Relaxed structures from a DFT study of an O vacancy holding one H in amorphous In-Zn oxide (In:Zn = 1:1)

They can include metastable forms and reference structures, such as a clean host or a free molecule. Learned potentials proposed many of the starting structures, and made any amorphous part.

A periodic cell (HIn36O89Zn36, charge +1), relaxed in HSE06:
162
Lattice="12.8171 0 0 0 12.8171 0 0 0 12.8171" pbc="T T T"
O 12.8 1.052 0.09
In 1.865 2.08 0.118
In 7.974 2.384 0.144
O 1.261 5.916 0.185
O 11.19 6.109 0.181
Zn 6.83 7.311 0.239
H 7.291 5.531 0.413
O 12.673 8.933 0.367
O 3.879 2.443 0.517
O 9.787 3.356 0.555
O 4.637 10.398 0.615
O 7.44 9.103 0.786
Zn 11.255 10.149 0.865
In 6.403 11.583 0.924
In 5.607 4.781 0.995
Zn 12.78 7.079 1.034
O 1.09 11.305 0.979
O 2.738 7.934 1.273
In 3.175 11.841 1.33
Zn 2.543 4.777 1.351
Zn 1.425 9.4 1.514
Zn 9.537 12.713 1.486
In 9.908 5.101 1.616
O 1.193 3.429 1.674
O 6.49 2.927 1.862
O 5.848 6.881 1.941
O 11.239 11.896 1.902
O 8.103 11.435 2.133
In 0.267 0.089 2.158
In 4.396 8.651 2.215
O 5.038 12.64 2.24
In 4.62 2.019 2.371
O 2.309 0.641 2.457
O 9.151 6.977 2.455
O 4.134 4.53 2.558
O 10.346 9.416 2.559
In 8.187 9.273 2.668
O 2.848 10.195 2.73
O 8.841 1.312 2.857
O 0.133 7.696 2.88
Zn 7.39 6.217 3.083
O 8.442 4.512 3.223
O 11.316 4.882 3.195
In 0.116 3.557 3.409
O 5.839 9.615 3.367
O 12.225 1.525 3.498
Zn 7.606 2.762 3.472
In 10.985 7.613 3.482
In 11.221 10.89 3.787
Zn 5.153 11.421 3.842
Zn 8.14 12.562 3.768
Zn 1.678 7.404 3.972
Zn 10.362 1.482 4.057
O 0.328 11.666 4.094
O 4.145 2.136 4.309
In 4.181 5.581 4.336
O 3.671 7.672 4.287
Zn 2.943 0.641 4.385
Zn 2.037 10.655 4.421
O 1.993 5.503 4.545
O 6.22 6.335 4.632
O 9.977 12.323 4.661
In 9.793 4.864 4.81
Zn 5.86 8.271 4.795
O 8.022 8.931 4.751
O 6.752 11.999 4.9
O 3.66 11.675 5.042
Zn 0.061 0.511 5.183
O 10.415 6.757 5.236
O 11.234 9.425 5.254
O 6.997 2.129 5.364
O 10.148 2.865 5.441
O 1.451 8.996 5.408
O 0.204 3.412 5.466
O 1.768 0.832 5.847
Zn 5.154 2.657 5.805
Zn 7.396 10.434 5.847
O 4.943 4.623 6.345
O 8.292 4.821 6.325
In 9.547 8.381 6.263
Zn 6.91 0.332 6.439
In 1.253 4.921 6.405
In 3.12 8.281 6.483
In 6.71 6.092 6.681
O 5.244 7.952 6.681
In 10.219 12.045 6.734
O 11.767 0.585 6.8
In 8.418 2.84 6.78
In 12.663 9.322 6.785
Zn 4.286 11.796 6.884
In 11.716 2.747 7.008
O 8.994 10.412 7
O 8.685 0.611 7.248
O 4.48 1.072 7.205
O 2.511 6.417 7.356
O 8.015 7.565 7.394
O 6.307 11.147 7.469
In 2.288 1.505 7.638
O 3.592 10.068 7.604
O 11.156 8.129 7.702
O 12.396 4.791 7.769
O 2.296 3.633 7.86
Zn 5.44 9.405 8.048
O 11.705 10.94 8.036
In 3.919 4.932 8.146
O 1.227 8.744 8.243
O 10.046 2.977 8.28
O 0.317 1.954 8.533
O 7.153 2.461 8.513
Zn 7.953 10.869 8.661
Zn 5.302 1.805 8.783
In 11.711 6.531 8.882
O 2.04 12.613 8.911
In 12.623 12.685 8.985
O 6.637 5.799 9.182
Zn 10.808 9.513 9.207
In 9.066 1.38 9.274
Zn 1.892 7.102 9.317
In 2.192 10.249 9.318
In 8.106 7.431 9.429
O 4.766 3.579 9.543
In 0.696 3.739 9.539
O 6.085 8.664 9.681
O 8.901 9.474 9.682
O 9.884 5.988 9.767
Zn 10.099 4.088 9.947
O 3.561 6.057 9.921
O 8.35 12.362 9.93
In 6.881 3.907 10.058
O 0.52 5.828 10.051
O 11.004 0.617 10.18
Zn 5.278 6.938 10.152
O 5.096 0.794 10.409
O 3.833 10.836 10.364
O 11.52 8.149 10.455
O 0.46 11.014 10.496
Zn 3.367 12.702 10.496
O 8.713 2.913 10.751
O 2.076 8.413 10.856
Zn 6.708 12.635 10.895
O 11.794 3.67 10.977
Zn 3.602 4.201 11.043
O 1.951 3.204 11.131
Zn 9.931 12.197 11.247
Zn 0.22 9.044 11.278
In 5.058 9.669 11.444
Zn 10.273 6.998 11.545
O 8.341 7.467 11.556
O 6.763 10.868 11.694
In 8.425 9.572 11.787
Zn 12.684 5.182 11.914
O 6.323 3.474 12.016
O 5.058 7.667 11.992
Zn 0.835 12.075 12.048
Zn 5.164 1.825 12.088
In 11.106 2.087 12.165
In 2.952 7.058 12.238
O 10.13 10.597 12.196
O 2.617 0.153 12.262
O 9.531 0.789 12.612
O 6.693 0.665 12.716
O 3.882 5.186 12.674

A periodic cell (HIn36O89Zn36, charge +1), relaxed in r2SCAN:
162
Lattice="12.8171 0 0 0 12.8171 0 0 0 12.8171" pbc="T T T"
O 6.644 0.477 0.085
O 12.74 1.148 0.053
Zn 6.874 7.319 0.149
In 1.898 2.131 0.161
O 1.26 6.017 0.211
O 11.206 6.114 0.25
O 12.698 8.905 0.321
O 4.009 2.548 0.544
O 4.456 10.364 0.544
In 7.996 2.076 0.799
O 9.771 3.304 0.774
O 7.367 9.095 0.808
Zn 11.394 10.163 0.871
O 0.985 11.346 0.914
In 5.448 4.348 0.991
In 6.323 11.353 1.012
Zn 12.744 7.103 1.1
O 6.895 5.804 1.233
In 3.056 11.881 1.191
Zn 9.537 12.245 1.21
Zn 2.479 4.924 1.366
O 2.682 7.924 1.412
O 1.132 3.568 1.627
Zn 1.272 9.445 1.62
In 9.907 5.111 1.677
O 11.271 11.895 1.932
In 0.233 0.208 2.106
O 2.28 0.874 2.063
O 6.314 2.719 2.188
O 8.118 11.334 2.161
In 4.148 8.974 2.269
O 4.908 12.457 2.302
In 4.384 1.722 2.437
O 4.016 4.751 2.534
O 9.206 6.992 2.542
O 10.5 9.393 2.542
In 8.392 9.159 2.582
O 2.649 10.351 2.79
O 8.705 1.384 2.854
O 0.176 7.873 2.89
Zn 7.48 6.034 3.05
O 5.822 9.691 3.153
O 11.382 5.081 3.256
In 0.159 3.672 3.421
O 8.517 4.398 3.36
O 12.219 1.627 3.494
In 11.055 7.596 3.597
Zn 7.486 2.754 3.746
Zn 8.158 12.553 3.711
In 11.263 10.929 3.822
Zn 10.323 1.531 3.95
Zn 5.154 11.423 3.966
Zn 1.636 7.528 4.062
O 0.356 11.786 4.089
In 4.046 5.627 4.347
O 4.086 2.05 4.39
O 6.181 6.481 4.402
O 3.661 7.759 4.395
O 1.848 5.603 4.544
Zn 6.034 8.402 4.613
O 8.122 8.929 4.644
Zn 1.99 10.776 4.57
O 9.968 12.379 4.638
In 9.879 4.851 4.895
O 6.772 12.06 4.901
Zn 0.13 0.642 5.153
Zn 3.43 0.54 5.259
O 11.219 9.438 5.276
O 3.746 11.473 5.32
O 10.427 6.766 5.367
O 10.124 2.834 5.453
O 0.17 3.468 5.486
O 1.446 9.078 5.515
O 6.943 2.141 5.568
Zn 7.379 10.448 5.767
Zn 5.09 2.739 5.857
O 1.757 0.814 6.031
O 4.823 4.634 6.109
O 5.739 9.441 6.216
In 9.463 8.415 6.298
O 8.276 4.831 6.352
In 1.088 5.053 6.441
In 6.641 6.002 6.42
In 3.222 8.259 6.467
Zn 6.885 0.339 6.551
In 10.182 12.104 6.73
O 11.809 0.59 6.79
In 8.424 2.855 6.909
In 12.615 9.374 6.857
In 11.723 2.725 7.005
O 8.875 10.463 7.001
Zn 4.692 11.059 7.052
O 8.729 0.69 7.344
O 4.375 1.519 7.274
O 4.977 6.947 7.332
O 2.213 6.604 7.383
O 7.823 7.546 7.437
In 2.303 1.663 7.785
O 12.291 4.889 7.848
O 11.005 8.228 7.768
O 6.27 11.832 7.837
O 2.233 3.846 7.889
Zn 5.855 8.62 7.935
O 3.602 9.681 7.889
In 3.827 5.247 7.971
O 11.615 11.011 8.044
O 10.099 3.015 8.277
O 0.891 8.841 8.545
O 0.309 2.05 8.568
Zn 7.862 11.028 8.679
Zn 5.507 1.86 8.789
O 7.282 2.661 8.825
In 11.805 6.724 8.941
In 12.63 12.746 8.948
O 2.02 12.658 8.954
Zn 10.79 9.646 9.248
In 9.107 1.428 9.379
O 4.655 3.722 9.371
Zn 1.925 7.258 9.376
In 2.168 10.338 9.353
H 5.484 4.202 9.544
In 8.262 7.458 9.481
In 0.707 3.865 9.553
O 8.861 9.565 9.682
Zn 10.331 4.187 9.811
O 9.949 6.079 9.798
O 6.219 8.363 9.768
O 3.598 6.142 9.951
O 0.571 5.965 10.126
O 8.377 12.396 10.053
O 11.033 0.627 10.192
O 3.857 10.955 10.339
Zn 3.417 0.005 10.443
O 5.161 0.899 10.436
Zn 5.415 6.689 10.413
O 11.467 8.294 10.535
O 0.388 11.078 10.524
In 7.45 4.159 10.575
O 9.181 2.961 10.872
O 2.175 8.536 10.941
O 11.881 3.767 11.012
Zn 3.488 4.341 10.973
Zn 6.701 12.619 10.979
O 1.984 3.207 11.111
Zn 0.265 9.139 11.243
Zn 9.999 12.219 11.247
In 4.956 9.63 11.341
Zn 10.364 7.066 11.633
O 8.437 7.506 11.63
O 6.667 10.8 11.676
In 8.389 9.626 11.781
Zn 12.726 5.209 11.973
Zn 0.733 12.249 11.997
O 5.073 7.698 12.115
O 2.587 0.224 12.166
Zn 5.279 1.767 12.162
In 10.969 2.211 12.166
O 6.618 3.261 12.287
In 2.962 7.129 12.308
O 9.991 10.741 12.446
O 3.883 5.216 12.632
O 9.505 0.76 12.682

A periodic cell (HIn36O89Zn36, charge +1), relaxed in HSE06:
162
Lattice="12.8171 0 0 0 12.8171 0 0 0 12.8171" pbc="T T T"
O 6.659 0.495 0.088
O 12.735 1.16 0.061
Zn 6.881 7.323 0.143
In 1.893 2.134 0.174
O 1.266 6.02 0.215
O 11.203 6.112 0.236
O 12.687 8.915 0.326
O 4.472 10.401 0.543
O 4.002 2.552 0.559
In 7.997 2.094 0.805
O 9.758 3.325 0.759
O 7.391 9.091 0.807
Zn 11.361 10.15 0.874
O 1.002 11.356 0.909
In 5.441 4.362 1.008
In 6.33 11.392 1.004
Zn 12.739 7.106 1.091
In 3.057 11.901 1.193
Zn 9.549 12.249 1.208
O 6.849 5.835 1.257
Zn 2.483 4.923 1.381
O 2.695 7.952 1.4
Zn 1.284 9.457 1.591
O 1.147 3.559 1.656
In 9.932 5.108 1.688
O 11.279 11.883 1.935
In 0.232 0.198 2.098
O 2.273 0.871 2.061
O 8.11 11.339 2.146
O 6.313 2.726 2.183
In 4.154 9.008 2.234
O 4.911 12.468 2.295
In 4.394 1.724 2.434
O 9.229 6.982 2.532
O 4.023 4.788 2.551
In 8.381 9.166 2.585
O 10.48 9.405 2.555
O 2.658 10.36 2.772
O 8.705 1.387 2.853
O 0.155 7.84 2.897
Zn 7.484 6.038 3.057
O 5.809 9.672 3.154
O 11.375 5.019 3.261
In 0.137 3.63 3.422
O 8.52 4.403 3.353
O 12.215 1.603 3.487
In 11.039 7.619 3.599
Zn 7.487 2.76 3.745
Zn 8.173 12.546 3.704
In 11.265 10.929 3.824
Zn 10.319 1.531 3.965
Zn 5.178 11.424 3.956
Zn 1.626 7.516 4.068
O 0.354 11.773 4.082
O 4.122 2.034 4.379
In 4.054 5.639 4.37
O 6.19 6.483 4.428
O 3.662 7.759 4.449
O 1.869 5.616 4.59
Zn 5.982 8.398 4.63
O 8.138 8.92 4.631
Zn 2.001 10.77 4.553
O 9.981 12.37 4.641
In 9.864 4.85 4.889
O 6.797 12.041 4.897
Zn 0.134 0.622 5.153
Zn 3.427 0.555 5.268
O 10.418 6.761 5.343
O 11.225 9.436 5.269
O 3.755 11.486 5.3
O 10.125 2.845 5.458
O 0.176 3.45 5.482
O 1.434 9.087 5.514
O 6.951 2.141 5.575
Zn 7.404 10.422 5.769
Zn 5.094 2.745 5.862
O 1.757 0.822 6.031
O 4.811 4.638 6.115
O 5.779 9.437 6.234
O 8.25 4.817 6.325
In 9.472 8.402 6.292
In 1.094 5.021 6.447
In 6.652 6.029 6.442
Zn 6.916 0.331 6.539
In 3.148 8.236 6.491
In 10.191 12.106 6.728
O 11.809 0.589 6.786
In 8.422 2.862 6.911
In 12.611 9.384 6.851
In 11.722 2.717 7.001
O 8.907 10.462 6.999
Zn 4.715 11.05 6.998
O 8.751 0.69 7.34
O 4.357 1.54 7.287
O 2.203 6.578 7.4
O 4.986 6.916 7.367
O 7.884 7.513 7.433
O 11.041 8.21 7.744
In 2.293 1.657 7.782
O 12.291 4.872 7.833
O 6.277 11.833 7.823
O 2.225 3.836 7.905
O 3.671 9.633 7.896
In 3.822 5.234 7.974
Zn 5.675 8.657 7.988
O 11.629 11.008 8.031
O 10.1 3.014 8.264
O 0.962 8.873 8.484
O 0.309 2.04 8.565
Zn 7.876 11.042 8.664
Zn 5.496 1.872 8.804
O 7.286 2.654 8.817
In 11.774 6.687 8.921
O 2.018 12.651 8.948
In 12.633 12.734 8.945
Zn 10.785 9.621 9.223
In 9.117 1.433 9.364
O 4.652 3.732 9.382
Zn 1.903 7.239 9.387
In 2.185 10.326 9.356
In 8.238 7.481 9.467
In 0.696 3.844 9.556
H 5.471 4.217 9.55
O 8.863 9.572 9.686
Zn 10.327 4.177 9.81
O 9.932 6.074 9.784
O 6.213 8.372 9.778
O 3.589 6.134 9.951
O 8.369 12.419 10.046
O 0.539 5.944 10.104
O 11.033 0.61 10.165
Zn 5.394 6.703 10.417
O 3.852 10.93 10.351
Zn 3.42 12.806 10.449
O 5.154 0.905 10.451
O 11.48 8.275 10.507
O 0.409 11.078 10.521
In 7.449 4.15 10.579
O 9.176 2.953 10.859
O 2.153 8.511 10.942
O 11.875 3.756 11.013
Zn 3.469 4.352 10.981
Zn 6.704 12.635 10.982
O 1.956 3.23 11.137
Zn 0.255 9.14 11.243
Zn 9.976 12.243 11.248
In 4.978 9.644 11.362
Zn 10.354 7.052 11.607
O 8.431 7.522 11.607
O 6.678 10.811 11.689
In 8.39 9.629 11.779
Zn 12.729 5.217 11.961
Zn 0.746 12.257 11.997
O 5.058 7.72 12.12
O 2.593 0.237 12.172
Zn 5.289 1.786 12.175
In 10.963 2.225 12.177
O 6.624 3.279 12.303
In 2.96 7.129 12.315
O 9.979 10.748 12.437
O 3.887 5.225 12.639
O 9.514 0.779 12.693
